Relaxed surfaces of Ba6CaNi2W3O18 (P-3m1)

Miller indices refer to the conventional cell with roughly a = 5.8 Å, c = 14.2 Å. A slab's termination, or an adsorbate's site, needn't be the most stable one. Unless it was free, the lattice is the bulk crystal's, which may come from another functional.

A (0001) slab (12 Ba, 2 Ca, 4 Ni, 36 O and 6 W atoms), relaxed in r2SCAN with the first 38 atoms held:
60
Lattice="5.7768 0 0 0 10.0057 0 0 0 30.0177" pbc="T T F"
O 1.371 0.792 10.081
O 4.406 0.792 10.081
Ba 0 3.335 10.107
O 2.888 3.42 10.081
O 1.517 5.794 10.081
O 4.26 5.794 10.081
Ba 2.888 8.338 10.107
O 0 8.423 10.081
Ni 2.888 1.668 11.301
Ni 0 6.67 11.301
Ba 0 0 12.434
Ba 2.888 5.003 12.434
O 1.386 2.535 12.492
O 4.391 2.535 12.492
O 0 4.936 12.492
O 1.502 7.538 12.492
O 4.275 7.538 12.492
O 2.888 9.939 12.492
W 0 3.335 13.59
W 2.888 8.338 13.59
O 0 1.794 14.715
O 1.335 4.106 14.715
O 4.442 4.106 14.715
O 2.888 6.797 14.715
O 1.554 9.109 14.715
O 4.223 9.109 14.715
Ba 2.888 1.668 14.799
Ba 0 6.67 14.799
Ca 0 0 16.079
Ca 2.888 5.003 16.079
O 1.554 0.897 17.443
O 4.223 0.897 17.443
O 2.888 3.209 17.443
Ba 0 3.335 17.358
O 1.335 5.9 17.443
O 4.442 5.9 17.443
O 0 8.212 17.443
Ba 2.888 8.338 17.358
Ni 5.774 3.339 7.217
O 0.003 1.605 7.77
O 1.503 4.213 7.799
O 4.27 4.218 7.795
Ba 5.771 6.812 7.808
Ba 2.887 1.493 7.924
O 2.885 6.528 7.891
O 1.345 9.234 7.903
O 4.426 9.237 7.903
W 2.886 5.052 8.949
W 5.776 9.949 8.926
W 2.889 1.726 18.61
W 0.003 6.618 18.587
Ba 0 0.192 19.629
O 4.256 2.449 19.618
O 1.527 2.453 19.618
O 5.772 5.123 19.631
O 1.397 7.457 19.727
O 4.389 7.464 19.729
O 2.887 0.06 19.76
Ba 2.899 4.849 19.754
Ni 2.89 8.335 20.298

A (0001) slab (12 Ba, 2 Ca, 4 Ni, 36 O and 6 W atoms), relaxed in r2SCAN with the first 19 atoms held:
60
Lattice="5.7768 0 0 0 10.0057 0 0 0 30.0177" pbc="T T F"
Ni 5.774 3.339 7.218
O 0.003 1.605 7.771
O 1.503 4.213 7.8
O 4.27 4.218 7.796
Ba 5.771 6.812 7.809
Ba 2.887 1.493 7.925
O 2.885 6.528 7.892
O 1.345 9.234 7.904
O 4.426 9.237 7.904
W 2.886 5.052 8.95
W 5.776 9.949 8.927
O 1.371 0.792 10.082
O 4.406 0.792 10.082
Ba 0 3.335 10.108
O 2.888 3.42 10.082
O 1.517 5.794 10.082
O 4.26 5.794 10.082
Ba 2.888 8.338 10.108
O 0 8.423 10.082
Ni 2.888 1.679 11.286
Ni 5.776 6.663 11.323
Ba 5.776 0.032 12.415
Ba 2.888 4.978 12.443
O 1.383 2.547 12.502
O 4.393 2.546 12.503
O 0 4.943 12.487
O 1.501 7.528 12.48
O 4.274 7.529 12.479
O 2.889 9.933 12.486
W 0 3.338 13.607
W 2.888 8.34 13.562
O 0.001 1.801 14.722
O 1.336 4.128 14.719
O 4.443 4.129 14.717
O 2.889 6.8 14.715
O 1.554 9.096 14.701
O 4.224 9.095 14.704
Ba 2.889 1.68 14.849
Ba 0 6.661 14.788
Ca 2.89 5.015 16.094
Ca 0.001 9.998 16.09
Ba 2.89 8.375 17.141
O 1.561 0.823 17.443
O 4.216 0.817 17.446
O 2.892 3.199 17.403
Ba 0.002 3.323 17.453
O 1.365 5.94 17.505
O 4.413 5.944 17.5
O -0.001 8.257 17.547
W 2.89 1.703 18.604
W 0.002 6.634 18.637
Ba 0.001 0.133 19.645
O 4.265 2.444 19.576
O 1.52 2.45 19.577
O 5.772 5.106 19.644
O 2.885 0.086 19.769
Ba 2.895 4.884 19.75
O 1.371 7.45 19.802
O 4.407 7.452 19.801
Ni 2.89 8.34 20.226

A (0001) slab with OH added as an adsorbate (12 Ba, 2 Ca, 1 H, 4 Ni, 37 O and 6 W atoms, net moment 1 μB), relaxed in r2SCAN with the first 19 atoms held:
62
Lattice="5.7768 0 0 0 10.0057 0 0 0 30.0177" pbc="T T F"
Ni 5.774 3.339 7.218
O 0.003 1.605 7.771
O 1.503 4.213 7.8
O 4.27 4.218 7.796
Ba 5.771 6.812 7.809
Ba 2.887 1.493 7.925
O 2.885 6.528 7.892
O 1.345 9.234 7.904
O 4.426 9.237 7.904
W 2.886 5.052 8.95
W 5.776 9.949 8.927
O 1.371 0.792 10.082
O 4.406 0.792 10.082
Ba 0 3.335 10.108
O 2.888 3.42 10.082
O 1.517 5.794 10.082
O 4.26 5.794 10.082
Ba 2.888 8.338 10.108
O 0 8.423 10.082
Ni 2.888 1.679 11.288
Ni 5.776 6.663 11.321
Ba 5.775 0.028 12.41
Ba 2.887 4.979 12.442
O 4.394 2.55 12.497
O 1.385 2.551 12.5
O 0.001 4.945 12.493
O 1.501 7.525 12.479
O 4.274 7.525 12.48
O 2.89 9.929 12.488
W 5.776 3.333 13.606
W 2.887 8.337 13.571
O 5.775 1.79 14.704
O 1.331 4.119 14.733
O 4.439 4.118 14.723
O 2.887 6.79 14.716
O 1.552 9.091 14.699
O 4.225 9.086 14.703
Ba 5.775 6.663 14.762
Ba 2.888 1.672 14.85
Ca 2.89 5.006 16.094
Ca 0 9.996 16.077
Ba 2.89 8.391 17.212
O 1.558 0.88 17.388
O 4.22 0.867 17.4
O 2.896 3.233 17.464
Ba 0 3.286 17.46
O 1.375 5.93 17.534
O 4.442 5.927 17.491
O 0.013 8.263 17.528
W 2.887 1.68 18.6
W 0.002 6.636 18.606
O 1.521 2.406 19.6
O 4.257 2.399 19.604
O 2.878 9.989 19.619
Ba 5.771 0.099 19.671
O 5.763 5.178 19.705
O 1.405 7.522 19.747
O 4.339 7.516 19.7
Ba 2.896 4.843 19.797
Ni 2.884 8.312 20.465
O 2.952 8.624 22.24
H 2.889 9.565 22.437

A (0001) slab with OH added as an adsorbate (12 Ba, 2 Ca, 1 H, 4 Ni, 37 O and 6 W atoms, net moment 1 μB), relaxed in r2SCAN with the first 19 atoms held:
62
Lattice="5.7768 0 0 0 10.0057 0 0 0 30.0177" pbc="T T F"
Ni 5.774 3.339 7.218
O 0.003 1.605 7.771
O 1.503 4.213 7.8
O 4.27 4.218 7.796
Ba 5.771 6.812 7.809
Ba 2.887 1.493 7.925
O 2.885 6.528 7.892
O 1.345 9.234 7.904
O 4.426 9.237 7.904
W 2.886 5.052 8.95
W 5.776 9.949 8.927
O 1.371 0.792 10.082
O 4.406 0.792 10.082
Ba 0 3.335 10.108
O 2.888 3.42 10.082
O 1.517 5.794 10.082
O 4.26 5.794 10.082
Ba 2.888 8.338 10.108
O 0 8.423 10.082
Ni 2.895 1.682 11.284
Ni 0.004 6.667 11.315
Ba 5.774 0.028 12.414
Ba 2.885 4.977 12.442
O 1.519 7.538 12.446
O 1.4 2.56 12.527
O 4.414 2.558 12.459
O 0.017 4.951 12.509
O 4.286 7.538 12.49
O 2.904 9.941 12.503
W 5.763 3.326 13.617
W 2.881 8.338 13.574
O 5.729 1.769 14.688
O 4.387 4.094 14.689
Ba 5.775 6.656 14.711
O 2.855 6.776 14.69
O 1.518 9.075 14.677
O 4.203 9.076 14.749
Ba 2.88 1.671 14.802
O 1.287 4.103 14.8
Ca 2.899 5.026 16.121
Ca 0.015 10.004 16.129
O 1.711 1.001 17.159
O 4.689 6.008 17.193
Ba 2.901 8.409 17.171
Ba 5.762 3.286 17.451
O 4.325 0.887 17.566
O 3.005 3.328 17.602
O 1.555 6.001 17.701
O 0.219 8.355 17.698
W 2.844 1.701 18.592
W 5.769 6.642 18.576
O 1.361 2.317 19.499
O 4.203 7.419 19.469
O 2.637 9.902 19.503
O 5.625 5.118 19.589
O 4.064 2.277 19.833
Ba 5.633 0.054 19.863
Ba 2.832 4.87 19.892
O 1.293 7.383 20.057
Ni 2.799 8.316 20.384
O 3.748 8.596 21.933
H 3.274 9.143 22.569

A (0001) slab with OH added as an adsorbate (12 Ba, 2 Ca, 1 H, 4 Ni, 37 O and 6 W atoms, net moment 1 μB), relaxed in r2SCAN with the first 19 atoms held:
62
Lattice="5.7768 0 0 0 10.0057 0 0 0 30.0177" pbc="T T F"
Ni 5.774 3.339 7.218
O 0.003 1.605 7.771
O 1.503 4.213 7.8
O 4.27 4.218 7.796
Ba 5.771 6.812 7.809
Ba 2.887 1.493 7.925
O 2.885 6.528 7.892
O 1.345 9.234 7.904
O 4.426 9.237 7.904
W 2.886 5.052 8.95
W 5.776 9.949 8.927
O 1.371 0.792 10.082
O 4.406 0.792 10.082
Ba 0 3.335 10.108
O 2.888 3.42 10.082
O 1.517 5.794 10.082
O 4.26 5.794 10.082
Ba 2.888 8.338 10.108
O 0 8.423 10.082
Ni 2.888 1.683 11.285
Ni 0 6.669 11.32
Ba 5.774 0.025 12.413
Ba 2.89 4.977 12.439
O 1.382 2.55 12.49
O 4.392 2.568 12.483
O 0.005 4.953 12.507
O 1.503 7.538 12.476
O 4.275 7.551 12.466
O 2.884 9.946 12.514
W 0.001 3.324 13.607
W 2.891 8.337 13.576
O 5.752 1.764 14.676
O 1.352 4.08 14.731
O 4.456 4.109 14.741
Ba 0.011 6.646 14.743
O 2.914 6.77 14.677
O 1.545 9.056 14.729
O 4.222 9.078 14.729
Ba 2.879 1.671 14.822
Ca 5.769 0.007 16.109
Ca 2.899 5.032 16.089
Ba 2.86 8.416 17.201
O 1.606 1.019 17.251
O 1.261 6.029 17.287
O 4.228 0.881 17.47
Ba 0.005 3.322 17.474
O 4.418 5.997 17.528
O 2.935 3.333 17.55
O 0.009 8.382 17.716
W 2.862 1.739 18.578
W 0.047 6.665 18.585
O 1.464 2.375 19.585
O 0.215 5.154 19.612
O 1.705 7.386 19.627
O 2.631 9.954 19.556
O 4.191 2.365 19.687
Ba 5.752 0.145 19.78
Ba 2.939 4.919 19.844
O 4.466 7.323 19.886
Ni 3.057 8.398 20.344
O 4.028 9.238 21.65
H 3.542 0.05 21.819

A (0001) slab (12 Ba, 2 Ca, 4 Ni, 36 O and 6 W atoms), relaxed in r2SCAN with the first 19 atoms held:
60
Lattice="5.7768 0 0 0 10.0057 0 0 0 30.0177" pbc="T T F"
Ni 5.774 3.339 7.218
O 0.003 1.605 7.771
O 1.503 4.213 7.8
O 4.27 4.218 7.796
Ba 5.771 6.812 7.809
Ba 2.887 1.493 7.925
O 2.885 6.528 7.892
O 1.345 9.234 7.904
O 4.426 9.237 7.904
W 2.886 5.052 8.95
W 5.776 9.949 8.927
O 1.371 0.792 10.082
O 4.406 0.792 10.082
Ba 0 3.335 10.108
O 2.888 3.42 10.082
O 1.517 5.794 10.082
O 4.26 5.794 10.082
Ba 2.888 8.338 10.108
O 0 8.423 10.082
Ni 2.893 1.681 11.289
Ni 0.001 6.664 11.318
Ba 5.775 0.034 12.413
Ba 2.883 4.974 12.444
O 4.409 2.544 12.48
O 1.399 2.562 12.52
O 0.006 4.948 12.498
O 1.509 7.534 12.46
O 4.28 7.528 12.484
O 2.897 9.936 12.493
W 5.769 3.334 13.613
W 2.883 8.338 13.561
O 5.768 1.786 14.706
O 4.396 4.1 14.692
O 2.866 6.79 14.705
O 1.543 9.088 14.688
O 4.217 9.08 14.719
O 1.293 4.132 14.772
Ba 5.766 6.657 14.753
Ba 2.887 1.682 14.854
Ca 2.893 5.022 16.116
Ca 0.011 9.993 16.086
Ba 2.915 8.392 17.137
O 4.627 5.936 17.282
O 1.607 0.862 17.366
O 4.258 0.874 17.438
O 2.908 3.244 17.477
Ba 5.768 3.293 17.459
O 0.072 8.299 17.609
O 1.551 6.03 17.697
W 2.886 1.682 18.608
W 5.773 6.626 18.619
O 1.489 2.385 19.581
O 4.229 2.401 19.64
O 5.699 5.078 19.598
O 4.228 7.346 19.616
O 2.888 0.009 19.677
Ba 5.757 0.111 19.657
Ba 2.873 4.827 19.813
O 1.168 7.483 20.008
Ni 2.767 8.268 20.203

A (0001) slab with O added as an adsorbate (12 Ba, 2 Ca, 4 Ni, 37 O and 6 W atoms), relaxed in r2SCAN with the first 19 atoms held:
61
Lattice="5.7768 0 0 0 10.0057 0 0 0 30.0177" pbc="T T F"
Ni 5.774 3.339 7.218
O 0.003 1.605 7.771
O 1.503 4.213 7.8
O 4.27 4.218 7.796
Ba 5.771 6.812 7.809
Ba 2.887 1.493 7.925
O 2.885 6.528 7.892
O 1.345 9.234 7.904
O 4.426 9.237 7.904
W 2.886 5.052 8.95
W 5.776 9.949 8.927
O 1.371 0.792 10.082
O 4.406 0.792 10.082
Ba 0 3.335 10.108
O 2.888 3.42 10.082
O 1.517 5.794 10.082
O 4.26 5.794 10.082
Ba 2.888 8.338 10.108
O 0 8.423 10.082
Ni 2.893 1.68 11.29
Ni 0.002 6.669 11.304
Ba 0.002 0.035 12.412
Ba 2.88 4.973 12.44
O 4.412 2.535 12.475
O 1.398 2.563 12.528
O 0.004 4.944 12.496
O 1.513 7.546 12.454
O 4.282 7.542 12.479
O 2.901 9.945 12.508
W 5.759 3.325 13.617
W 2.887 8.344 13.573
O 5.766 1.778 14.714
O 4.371 4.086 14.676
Ba 5.771 6.655 14.663
O 2.862 6.782 14.685
O 1.539 9.085 14.698
O 4.219 9.071 14.742
O 1.269 4.134 14.785
Ba 2.888 1.683 14.863
Ca 2.865 5.034 16.119
Ca 0.021 9.986 16.117
O 4.713 5.923 17.123
Ba 2.887 8.441 17.198
O 1.617 0.902 17.381
O 4.282 0.914 17.431
Ba 0.012 3.271 17.443
O 2.921 3.264 17.475
O 1.588 6.099 17.729
O 0.184 8.359 17.756
W 5.691 6.6 18.51
W 2.926 1.718 18.622
O 4.136 7.275 19.416
O 1.521 2.392 19.613
O 4.261 2.469 19.632
O 0.002 5.15 19.602
O 2.998 0.036 19.661
Ba 0.015 0.213 19.733
Ba 2.767 4.876 19.967
O 1.076 7.648 20.12
Ni 2.861 8.317 20.364
O 1.758 7.028 21.281

A (0001) slab with O added as an adsorbate (12 Ba, 2 Ca, 4 Ni, 37 O and 6 W atoms, net moment 2 μB), relaxed in r2SCAN with the first 19 atoms held:
61
Lattice="5.7768 0 0 0 10.0057 0 0 0 30.0177" pbc="T T F"
Ni 5.774 3.339 7.218
O 0.003 1.605 7.771
O 1.503 4.213 7.8
O 4.27 4.218 7.796
Ba 5.771 6.812 7.809
Ba 2.887 1.493 7.925
O 2.885 6.528 7.892
O 1.345 9.234 7.904
O 4.426 9.237 7.904
W 2.886 5.052 8.95
W 5.776 9.949 8.927
O 1.371 0.792 10.082
O 4.406 0.792 10.082
Ba 0 3.335 10.108
O 2.888 3.42 10.082
O 1.517 5.794 10.082
O 4.26 5.794 10.082
Ba 2.888 8.338 10.108
O 0 8.423 10.082
Ni 2.888 1.668 11.278
Ni 5.776 6.66 11.318
Ba 5.776 0.028 12.412
Ba 2.887 4.988 12.447
O 2.891 9.913 12.433
O 1.382 2.525 12.534
O 4.395 2.524 12.532
O 0.002 4.913 12.459
O 1.503 7.515 12.489
O 4.272 7.514 12.489
W 0 3.349 13.625
W 2.888 8.357 13.569
Ba 2.89 1.67 14.749
O 1.337 4.164 14.714
O 4.438 4.167 14.707
Ba 5.776 6.686 14.733
O 1.556 9.167 14.655
O 4.224 9.161 14.658
O 5.776 1.843 14.804
O 2.886 6.836 14.762
Ca 2.891 5.008 16.146
Ca 0.002 9.967 16.142
O 0.013 7.931 17.088
O 2.901 2.986 17.183
Ba 2.89 8.345 17.159
Ba 0.006 3.312 17.394
O 1.544 0.667 17.641
O 4.238 0.658 17.646
O 1.377 5.673 17.734
O 4.419 5.687 17.702
W 2.895 1.741 18.566
W 0.008 6.674 18.597
O 1.404 7.859 19.378
O 4.381 7.877 19.359
O 1.55 2.578 19.516
O 4.245 2.566 19.521
Ba 0.005 0.245 19.85
Ba 2.916 5.002 20.026
O 5.743 5.597 20.05
O 2.889 0.188 20.068
Ni 2.897 8.423 20.384
O 2.908 7.438 21.754

A (0001) slab with O added as an adsorbate (12 Ba, 2 Ca, 4 Ni, 37 O and 6 W atoms), relaxed in r2SCAN with the first 19 atoms held:
61
Lattice="5.7768 0 0 0 10.0057 0 0 0 30.0177" pbc="T T F"
Ni 5.774 3.339 7.218
O 0.003 1.605 7.771
O 1.503 4.213 7.8
O 4.27 4.218 7.796
Ba 5.771 6.812 7.809
Ba 2.887 1.493 7.925
O 2.885 6.528 7.892
O 1.345 9.234 7.904
O 4.426 9.237 7.904
W 2.886 5.052 8.95
W 5.776 9.949 8.927
O 1.371 0.792 10.082
O 4.406 0.792 10.082
Ba 0 3.335 10.108
O 2.888 3.42 10.082
O 1.517 5.794 10.082
O 4.26 5.794 10.082
Ba 2.888 8.338 10.108
O 0 8.423 10.082
Ni 2.888 1.67 11.284
Ni 5.776 6.657 11.314
Ba 5.776 0.034 12.41
O 2.891 9.91 12.431
O 1.384 2.531 12.537
O 4.393 2.531 12.534
O 0.002 4.915 12.463
Ba 2.887 4.982 12.451
O 1.503 7.509 12.484
O 4.271 7.508 12.484
W 5.776 3.347 13.626
W 2.888 8.354 13.561
O 1.555 9.157 14.647
O 1.334 4.166 14.726
O 4.441 4.169 14.719
Ba 0 6.685 14.712
O 4.224 9.152 14.651
Ba 2.889 1.676 14.803
O 5.775 1.837 14.791
O 2.886 6.834 14.766
Ca 0.002 9.959 16.117
Ca 2.89 5.001 16.162
O 0.014 7.929 17.095
Ba 2.889 8.383 17.134
O 2.903 3.015 17.227
Ba 0.006 3.259 17.384
O 1.542 0.724 17.547
O 4.248 0.712 17.562
O 1.389 5.696 17.781
O 4.402 5.711 17.757
W 2.895 1.688 18.588
W 0.007 6.664 18.602
O 1.348 7.987 19.374
O 4.433 7.999 19.357
O 1.545 2.556 19.523
O 4.246 2.551 19.528
O 2.887 0.132 19.894
Ba 0.006 0.271 19.865
Ba 2.91 4.882 20.033
O 5.754 5.673 20.098
Ni 2.897 8.315 20.268
O 2.909 7.2 21.475

A (0001) slab with O2H added as an adsorbate (12 Ba, 2 Ca, 1 H, 4 Ni, 38 O and 6 W atoms, net moment 1 μB), relaxed in r2SCAN with the first 19 atoms held:
63
Lattice="5.7768 0 0 0 10.0057 0 0 0 30.0177" pbc="T T F"
Ni 5.774 3.339 7.218
O 0.003 1.605 7.771
O 1.503 4.213 7.8
O 4.27 4.218 7.796
Ba 5.771 6.812 7.809
Ba 2.887 1.493 7.925
O 2.885 6.528 7.892
O 1.345 9.234 7.904
O 4.426 9.237 7.904
W 2.886 5.052 8.95
W 5.776 9.949 8.927
O 1.371 0.792 10.082
O 4.406 0.792 10.082
Ba 0 3.335 10.108
O 2.888 3.42 10.082
O 1.517 5.794 10.082
O 4.26 5.794 10.082
Ba 2.888 8.338 10.108
O 0 8.423 10.082
Ni 2.893 1.68 11.292
Ni 0.003 6.665 11.306
Ba 0 0.038 12.411
Ba 2.879 4.972 12.444
O 1.516 7.536 12.45
O 4.416 2.541 12.473
O 1.4 2.561 12.54
O 0.011 4.945 12.497
O 4.281 7.53 12.482
O 2.906 9.937 12.493
W 5.756 3.33 13.624
W 2.884 8.342 13.568
O 5.748 1.786 14.718
O 4.366 4.1 14.672
Ba 5.77 6.659 14.663
O 2.854 6.79 14.704
O 1.533 9.096 14.671
O 4.217 9.075 14.729
O 1.268 4.136 14.8
Ba 2.883 1.688 14.86
Ca 2.875 5.027 16.143
Ca 0.021 9.985 16.097
O 4.747 5.904 17.138
Ba 2.903 8.432 17.185
O 1.63 0.925 17.318
O 4.296 0.853 17.476
O 2.972 3.237 17.48
Ba 0.013 3.26 17.469
O 0.25 8.33 17.671
O 1.63 6.065 17.819
W 5.727 6.617 18.507
W 2.904 1.679 18.613
O 4.18 7.396 19.363
O 1.5 2.387 19.579
O 2.843 9.969 19.622
Ba 0.002 0.159 19.704
O 4.235 2.393 19.668
O 5.719 5.199 19.656
Ba 2.907 4.786 20.053
O 1.073 7.639 20.189
Ni 2.888 8.271 20.452
H 0.934 7.106 20.997
O 3.155 6.972 21.835
O 2.068 6.318 22.25

A (0001) slab with O2H added as an adsorbate (12 Ba, 2 Ca, 1 H, 4 Ni, 38 O and 6 W atoms, net moment 1 μB), relaxed in r2SCAN with the first 19 atoms held:
63
Lattice="5.7768 0 0 0 10.0057 0 0 0 30.0177" pbc="T T F"
Ni 5.774 3.339 7.218
O 0.003 1.605 7.771
O 1.503 4.213 7.8
O 4.27 4.218 7.796
Ba 5.771 6.812 7.809
Ba 2.887 1.493 7.925
O 2.885 6.528 7.892
O 1.345 9.234 7.904
O 4.426 9.237 7.904
W 2.886 5.052 8.95
W 5.776 9.949 8.927
O 1.371 0.792 10.082
O 4.406 0.792 10.082
Ba 0 3.335 10.108
O 2.888 3.42 10.082
O 1.517 5.794 10.082
O 4.26 5.794 10.082
Ba 2.888 8.338 10.108
O 0 8.423 10.082
Ni 2.894 1.676 11.285
Ni 0.001 6.66 11.321
Ba 5.774 0.034 12.407
Ba 2.882 4.979 12.446
O 4.409 2.539 12.493
O 1.399 2.551 12.541
O 0.014 4.936 12.491
O 1.509 7.519 12.464
O 4.279 7.511 12.492
O 2.907 9.921 12.459
W 5.766 3.344 13.622
W 2.881 8.34 13.558
O 1.542 9.133 14.641
O 5.752 1.809 14.739
O 4.391 4.125 14.686
O 2.853 6.809 14.738
O 4.21 9.101 14.697
Ba 2.885 1.671 14.816
O 1.289 4.139 14.786
Ba 5.761 6.681 14.772
Ca 2.896 5.007 16.128
Ca 0.012 9.98 16.064
Ba 2.913 8.363 17.166
O 0.167 8.119 17.316
O 1.592 0.811 17.396
O 2.961 3.142 17.416
O 4.61 5.862 17.362
O 4.269 0.763 17.491
Ba 0.008 3.289 17.484
O 1.576 5.891 17.804
W 2.898 1.643 18.579
W 0.029 6.646 18.594
O 4.369 7.692 19.455
O 1.526 2.387 19.571
Ba 5.775 0.093 19.68
O 4.23 2.336 19.652
O 5.614 5.203 19.703
O 2.829 9.921 19.697
Ba 2.919 4.774 19.919
O 1.218 7.68 19.856
Ni 2.858 8.222 20.362
O 2.927 6.919 21.639
O 4.03 7.411 22.419
H 3.557 7.845 23.144

A (0001) slab with O2H added as an adsorbate (12 Ba, 2 Ca, 1 H, 4 Ni, 38 O and 6 W atoms, net moment 1 μB), relaxed in r2SCAN with the first 19 atoms held:
63
Lattice="5.7768 0 0 0 10.0057 0 0 0 30.0177" pbc="T T F"
Ni 5.774 3.339 7.218
O 0.003 1.605 7.771
O 1.503 4.213 7.8
O 4.27 4.218 7.796
Ba 5.771 6.812 7.809
Ba 2.887 1.493 7.925
O 2.885 6.528 7.892
O 1.345 9.234 7.904
O 4.426 9.237 7.904
W 2.886 5.052 8.95
W 5.776 9.949 8.927
O 1.371 0.792 10.082
O 4.406 0.792 10.082
Ba 0 3.335 10.108
O 2.888 3.42 10.082
O 1.517 5.794 10.082
O 4.26 5.794 10.082
Ba 2.888 8.338 10.108
O 0 8.423 10.082
Ni 2.888 1.671 11.281
Ni 5.775 6.659 11.323
Ba 5.775 0.031 12.408
Ba 2.886 4.988 12.448
O 2.891 9.915 12.436
O 1.383 2.535 12.535
O 4.394 2.533 12.531
O 0.002 4.921 12.465
O 1.503 7.512 12.486
O 4.271 7.511 12.488
W 5.774 3.352 13.623
W 2.887 8.353 13.565
O 1.553 9.157 14.649
O 1.33 4.168 14.727
O 4.436 4.168 14.715
O 4.223 9.15 14.656
Ba 2.889 1.672 14.781
O 5.774 1.843 14.789
Ba 5.773 6.692 14.76
O 2.884 6.839 14.764
Ca 2.887 5.022 16.133
Ca 0.001 9.962 16.095
O 2.899 3.048 17.242
O 0.024 7.982 17.158
Ba 2.886 8.341 17.203
Ba 0.006 3.324 17.406
O 1.548 0.709 17.53
O 4.238 0.705 17.537
O 1.405 5.769 17.725
O 4.411 5.768 17.674
W 2.893 1.689 18.542
W 5.776 6.681 18.637
O 1.545 2.498 19.525
O 4.241 2.493 19.531
O 1.341 7.857 19.546
O 4.428 7.86 19.486
Ba 5.776 0.225 19.764
O 2.89 0.097 19.876
Ba 2.916 4.852 19.901
O 5.748 5.428 19.942
Ni 2.887 8.365 20.372
O 2.839 6.997 21.576
O 3.885 7.448 22.461
H 3.354 7.823 23.179

A (0001) slab with O2H added as an adsorbate (12 Ba, 2 Ca, 1 H, 4 Ni, 38 O and 6 W atoms, net moment 1 μB), relaxed in r2SCAN with the first 19 atoms held:
63
Lattice="5.7768 0 0 0 10.0057 0 0 0 30.0177" pbc="T T F"
Ni 5.774 3.339 7.218
O 0.003 1.605 7.771
O 1.503 4.213 7.8
O 4.27 4.218 7.796
Ba 5.771 6.812 7.809
Ba 2.887 1.493 7.925
O 2.885 6.528 7.892
O 1.345 9.234 7.904
O 4.426 9.237 7.904
W 2.886 5.052 8.95
W 5.776 9.949 8.927
O 1.371 0.792 10.082
O 4.406 0.792 10.082
Ba 0 3.335 10.108
O 2.888 3.42 10.082
O 1.517 5.794 10.082
O 4.26 5.794 10.082
Ba 2.888 8.338 10.108
O 0 8.423 10.082
Ni 2.889 1.669 11.281
Ni -0.001 6.659 11.315
Ba 5.776 0.031 12.411
Ba 2.888 4.985 12.449
O 2.892 9.91 12.434
O 1.386 2.529 12.535
O 4.396 2.528 12.529
O 0.006 4.914 12.457
O 1.503 7.512 12.488
O 4.271 7.508 12.49
W 0 3.348 13.622
W 2.888 8.355 13.569
O 1.333 4.167 14.722
O 4.439 4.171 14.704
Ba 5.774 6.684 14.718
O 1.555 9.162 14.654
O 4.224 9.155 14.658
Ba 2.891 1.672 14.777
O 5.774 1.84 14.794
O 2.884 6.836 14.77
Ca 0.002 9.966 16.13
Ca 2.896 5 16.161
O 0.015 7.929 17.09
O 2.92 2.988 17.185
Ba 2.892 8.362 17.157
Ba 0.022 3.285 17.366
O 1.543 0.701 17.597
O 4.245 0.666 17.614
O 4.431 5.696 17.724
O 1.388 5.664 17.779
W 2.906 1.719 18.586
W 0.031 6.683 18.587
O 1.373 7.864 19.415
O 4.405 7.934 19.378
O 1.569 2.611 19.5
O 4.277 2.581 19.495
Ba 0.02 0.278 19.834
O 2.886 0.235 20.01
Ba 3.017 4.91 20.036
O 5.691 5.682 20.113
Ni 2.921 8.438 20.322
H 1.008 6.643 21.286
O 2.823 7.258 21.718
O 1.586 6.651 22.091

A (0001) slab with O2H added as an adsorbate (12 Ba, 2 Ca, 1 H, 4 Ni, 38 O and 6 W atoms, net moment 1 μB), relaxed in r2SCAN with the first 19 atoms held:
63
Lattice="5.7768 0 0 0 10.0057 0 0 0 30.0177" pbc="T T F"
Ni 5.774 3.339 7.218
O 0.003 1.605 7.771
O 1.503 4.213 7.8
O 4.27 4.218 7.796
Ba 5.771 6.812 7.809
Ba 2.887 1.493 7.925
O 2.885 6.528 7.892
O 1.345 9.234 7.904
O 4.426 9.237 7.904
W 2.886 5.052 8.95
W 5.776 9.949 8.927
O 1.371 0.792 10.082
O 4.406 0.792 10.082
Ba 0 3.335 10.108
O 2.888 3.42 10.082
O 1.517 5.794 10.082
O 4.26 5.794 10.082
Ba 2.888 8.338 10.108
O 0 8.423 10.082
Ni 2.887 1.669 11.281
Ni 0 6.658 11.313
Ba 0 0.033 12.413
Ba 2.891 4.983 12.45
O 2.88 9.91 12.432
O 1.382 2.526 12.531
O 4.392 2.529 12.537
O 0 4.913 12.458
O 1.505 7.51 12.489
O 4.272 7.513 12.485
W 0.003 3.347 13.625
W 2.892 8.356 13.566
O 4.224 9.172 14.644
O 1.348 4.165 14.708
O 4.452 4.172 14.721
Ba 0.011 6.68 14.702
O 1.555 9.148 14.666
Ba 2.886 1.677 14.782
O 0.002 1.837 14.796
O 2.902 6.835 14.767
Ca 5.772 9.965 16.141
Ca 2.899 4.998 16.169
O 5.651 7.905 17.068
Ba 2.89 8.38 17.127
O 2.886 2.988 17.187
Ba 5.774 3.268 17.367
O 1.536 0.699 17.601
O 4.243 0.685 17.63
O 1.339 5.696 17.713
O 4.403 5.614 17.841
W 2.88 1.722 18.598
W 5.772 6.698 18.58
O 1.339 8.006 19.221
O 1.526 2.609 19.502
O 4.23 2.62 19.503
O 4.334 7.82 19.453
Ba 5.753 0.275 19.889
O 2.89 0.256 20.026
Ba 2.879 4.936 20.009
O 0.187 5.784 20.167
Ni 2.816 8.449 20.282
H 0.657 6.866 21.392
O 2.456 7.415 21.759
O 1.063 7.488 22.067
